Ba4Al3InSn4H4 (P3m1)

Ba4Al3InSn4H4 was built from SrInGeH (P3m1; itself a constructed crystal) by replacing Ge by Sn, then replacing Sr by Ba, then replacing 75% of the In by Al in an ordered pattern.

We optimised the atoms and lattice with plane-wave HSE06 in VASP, keeping the symmetry. For comparison we relaxed it with r2SCAN (VASP) and the machine-learned potential MACE-MPA-0.

Computing times, on virtual CPUs of a shared Intel Xeon server
Method | k-points | One run
HSE06 (VASP) | 3×2×2 | not given
r2SCAN (VASP) | 5×3×3 | not given
TASK (GPAW) | 5×3×3 | 17 min on 2 CPUs
MACE-MPA-0 | n/a | under 1 s on 1 CPU
One run is the wall time to compute the 16-atom cell from scratch, at fixed geometry with those k-points, plus any analysis of its bands, orbitals and charges, which differs between methods. Semilocal runs correct the energies, forces and stresses of HSE06 (VASP) for a coarse k-mesh, and a single run's time leaves them out.

The HSE06 k-mesh is coarse, which can put its gap about 0.05 eV off.

data_Ba4Al3InSn4H4
_symmetry_space_group_name_H-M 'P3m1'
_symmetry_Int_Tables_number 156
_cell_length_a 9.261
_cell_length_b 9.261
_cell_length_c 5.365
_cell_angle_alpha 90
_cell_angle_beta 90
_cell_angle_gamma 120
loop_
_atom_site_label
_atom_site_fract_x
_atom_site_fract_y
_atom_site_fract_z
H1 0.1673 0.3347 0.8728
H2 0.6667 0.3333 0.8984
Sn1 0.3333 0.6667 0.4388
Sn2 0.321 0.1605 0.4297
Ba1 0.001 0.5005 0.9838
Ba2 0 0 0.9676
Al1 0.1673 0.3347 0.5521
In1 0.6667 0.3333 0.535

Property | Method and value
Band gap (eV) | HSE06 gives 0.99, r2SCAN gives 0.79
Formation energy (eV/atom) | HSE06 gives −0.573, r2SCAN gives −0.611, MACE-MPA-0 gives −0.502
Volume per atom (Å³) | HSE06 gives 24.90, r2SCAN gives 25.06, MACE-MPA-0 gives 24.98
Bulk modulus (GPa) | MACE-MPA-0 gives 39
Harmonic-mean electron mass (m_e) | r2SCAN gives 0.352
Harmonic-mean hole mass (m_e) | r2SCAN gives 0.16

In HSE06 the gap is indirect. In GPAW, PBEsol gives a harmonic-mean hole mass of 0.37 m_e (while in VASP it gives 0.15 m_e).

At 0 K, MACE-MPA-0 finds no imaginary vibration in a supercell of 32 atoms.